Relaxed structures: P63/mmc InSe(0001) on P63mc InN(0001)A

3 cells of InSe(0001) on 4 of InN(0001)A, with [01-10] along [11-20]; the film is strained by +1.6% and +1.6% in the plane and −0.9% along its normal. The learned potential PET-MAD placed the film on the substrate, for up to three pairs of terminations. DFT then relaxed up to 6 Å on each side of the interface, with the rest of the substrate held and the rest of the film rigid, and the same atoms of each slab alone.

The interface (50 In, 32 N and 18 Se atoms), relaxed in r2SCAN+rVV10:
100
Lattice="7.0808 0 0 -3.5404 6.1322 0 0 0 60.48" pbc="T T F"
N 3.545 2.076 7.593
N -1.799 5.09 7.597
N 1.802 5.083 7.6
In 1.969 0.907 8.213
In 5.117 0.903 8.211
In 3.544 4.084 8.176
In -0.001 4.304 8.212
N 1.759 1.03 10.369
N 5.324 1.029 10.367
N 0 4.071 10.369
N 3.54 4.085 10.397
In 3.541 2.064 11.049
In -1.789 5.098 11.048
In 1.789 5.098 11.047
In 0 2.042 11.066
N 0 2.044 13.215
N 3.54 2.044 13.215
N -1.77 5.11 13.215
N 1.77 5.11 13.215
In 1.77 1.022 13.909
In 5.311 1.022 13.909
In 0 4.088 13.909
In 3.54 4.088 13.909
N 1.77 1.022 16.077
N 5.311 1.022 16.077
N 0 4.088 16.077
N 3.54 4.088 16.077
In 0 2.044 16.771
In 3.54 2.044 16.771
In -1.77 5.11 16.771
In 1.77 5.11 16.771
N 0 2.044 18.938
N 3.54 2.044 18.938
N -1.77 5.11 18.938
N 1.77 5.11 18.938
In 1.77 1.022 19.633
In 5.311 1.022 19.633
In 0 4.088 19.633
In 3.54 4.088 19.633
N 1.77 1.022 21.8
N 5.311 1.022 21.8
N 0 4.088 21.8
N 3.54 4.088 21.8
In 0 2.044 22.494
In 3.54 2.044 22.494
In -1.77 5.11 22.494
In 1.77 5.11 22.494
N -0.007 2.055 24.67
N 3.546 2.066 24.679
N -1.775 5.122 24.684
N 1.742 5.121 24.689
In 1.769 1.045 25.31
In 5.312 1.037 25.342
In 3.524 4.112 25.319
In -0.019 4.082 25.357
N 1.779 1.067 27.486
N 5.317 1.058 27.537
N 3.511 4.141 27.528
N -0.038 4.076 27.577
In 3.535 2.086 28.138
In -1.789 5.162 28.125
In 1.733 5.151 28.158
In 0.017 2.037 28.295
N 0.372 1.649 30.372
Se 1.242 0.094 30.728
Se 4.188 2.551 30.747
Se 1.196 4.898 30.823
In -0.373 2.878 31.952
In 3.387 0.544 32.253
In 3.376 4.574 32.261
In 0.001 2.284 34.771
In 3.523 0.25 35.006
In 3.535 4.343 35.011
Se 1.169 0.253 36.154
Se 4.709 2.297 36.154
Se 1.169 4.341 36.154
Se 3.53 0.254 39.27
Se -0.01 2.298 39.27
Se 3.53 4.342 39.27
In 1.17 0.254 40.505
In 4.71 2.298 40.505
In 1.17 4.342 40.505
In 1.168 0.257 43.3
In 4.708 2.301 43.3
In 1.168 4.346 43.3
Se 3.528 0.257 44.533
Se -0.012 2.301 44.533
Se 3.528 4.345 44.533
Se 1.169 0.258 47.652
Se 4.71 2.302 47.652
Se 1.169 4.346 47.652
In 3.529 0.258 48.884
In -0.011 2.302 48.884
In 3.529 4.346 48.884
In 3.537 0.253 51.684
In -0.004 2.297 51.684
In 3.537 4.341 51.684
Se 1.177 0.251 52.918
Se 4.717 2.295 52.918
Se 1.177 4.339 52.918

The strained slab of P63/mmc InSe(0001) alone (18 In and 18 Se atoms), relaxed in r2SCAN+rVV10:
36
Lattice="7.0808 0 0 -3.5404 6.1322 0 0 0 35.84" pbc="T T F"
Se 0.963 0.533 6.907
Se 4.503 2.577 6.907
Se 0.963 4.621 6.907
In 3.322 0.533 8.142
In -0.218 2.577 8.142
In 3.322 4.621 8.142
In 3.316 0.539 10.941
In -0.225 2.583 10.941
In 3.316 4.627 10.941
Se 0.955 0.539 12.169
Se 4.495 2.583 12.169
Se 0.955 4.627 12.169
Se 3.316 0.54 15.285
Se -0.224 2.584 15.285
Se 3.316 4.628 15.285
In 0.956 0.54 16.52
In 4.496 2.584 16.52
In 0.956 4.628 16.52
In 0.954 0.544 19.315
In 4.494 2.588 19.315
In 0.954 4.632 19.315
Se 3.314 0.544 20.548
Se -0.226 2.588 20.548
Se 3.314 4.632 20.548
Se 0.955 0.544 23.667
Se 4.496 2.588 23.667
Se 0.955 4.632 23.667
In 3.315 0.544 24.899
In -0.225 2.588 24.899
In 3.316 4.632 24.899
In 3.323 0.539 27.699
In -0.218 2.583 27.699
In 3.323 4.627 27.699
Se 0.963 0.538 28.933
Se 4.504 2.582 28.933
Se 0.963 4.626 28.933

The interface (50 In, 32 N and 18 Se atoms), relaxed in r2SCAN+rVV10:
100
Lattice="7.0808 0 0 -3.5404 6.1322 0 0 0 61.44" pbc="T T F"
In 5.3 1.017 6.968
N 5.31 1.019 9.159
N 1.77 1.018 9.374
N -0.001 4.084 9.369
N 3.542 4.084 9.374
In 0.01 2.048 9.836
In 3.529 2.047 9.84
In -1.77 5.106 9.781
In 1.77 5.094 9.838
N -0.009 2.038 12.037
N 3.55 2.038 12.04
N -1.771 5.11 12.023
N 1.77 5.12 12.039
In 1.77 1.017 12.656
In 5.311 1.021 12.688
In -0.004 4.089 12.657
In 3.544 4.089 12.657
N 1.77 1.022 14.845
N 5.311 1.022 14.845
N 0 4.088 14.845
N 3.54 4.088 14.845
In 0 2.044 15.539
In 3.54 2.044 15.539
In -1.77 5.11 15.539
In 1.77 5.11 15.539
N 0 2.044 17.707
N 3.54 2.044 17.707
N -1.77 5.11 17.707
N 1.77 5.11 17.707
In 1.77 1.022 18.401
In 5.311 1.022 18.401
In 0 4.088 18.401
In 3.54 4.088 18.401
N 1.77 1.022 20.568
N 5.311 1.022 20.568
N 0 4.088 20.568
N 3.54 4.088 20.568
In 0 2.044 21.262
In 3.54 2.044 21.262
In -1.77 5.11 21.262
In 1.77 5.11 21.262
N 0 2.044 23.43
N 3.54 2.044 23.43
N -1.77 5.11 23.43
N 1.77 5.11 23.43
In 1.77 1.022 24.124
In 5.311 1.022 24.124
In 0 4.088 24.124
In 3.54 4.088 24.124
N 1.808 1.032 26.304
N 5.311 1.023 26.262
N -0.012 4.052 26.303
N 3.514 4.117 26.303
In -1.771 5.111 26.902
In -0.01 1.987 27.008
In 3.596 2.065 27.009
In 1.724 5.149 27.008
N 0.048 1.927 29.165
N 3.624 2.145 29.165
N -1.771 5.112 29.165
N 1.642 5.131 29.165
In 1.903 1.063 29.549
In 3.44 4.183 29.549
In -0.035 3.958 29.551
Se 2.9 1.019 32.464
Se -0.584 3.127 32.464
Se 2.983 5.09 32.461
In 5.307 1.034 33.633
In 1.767 3.08 33.726
In -1.775 5.123 33.757
In 5.307 1.035 36.473
In 1.766 3.079 36.514
In -1.774 5.123 36.527
Se 2.946 1.035 37.717
Se -0.594 3.079 37.717
Se 2.946 5.123 37.717
Se 5.308 1.035 40.833
Se 1.767 3.079 40.833
Se -1.773 5.123 40.833
In 2.947 1.035 42.067
In -0.593 3.079 42.067
In 2.947 5.123 42.067
In 2.945 1.039 44.863
In -0.595 3.083 44.863
In 2.945 5.127 44.863
Se 5.306 1.039 46.096
Se 1.765 3.083 46.096
Se -1.775 5.127 46.096
Se 2.947 1.04 49.214
Se -0.594 3.084 49.214
Se 2.947 5.128 49.214
In 5.307 1.04 50.447
In 1.767 3.084 50.447
In -1.774 5.128 50.447
In 5.314 1.035 53.247
In 1.774 3.079 53.247
In -1.767 5.123 53.247
Se 2.955 1.033 54.481
Se -0.586 3.077 54.481
Se 2.955 5.121 54.481
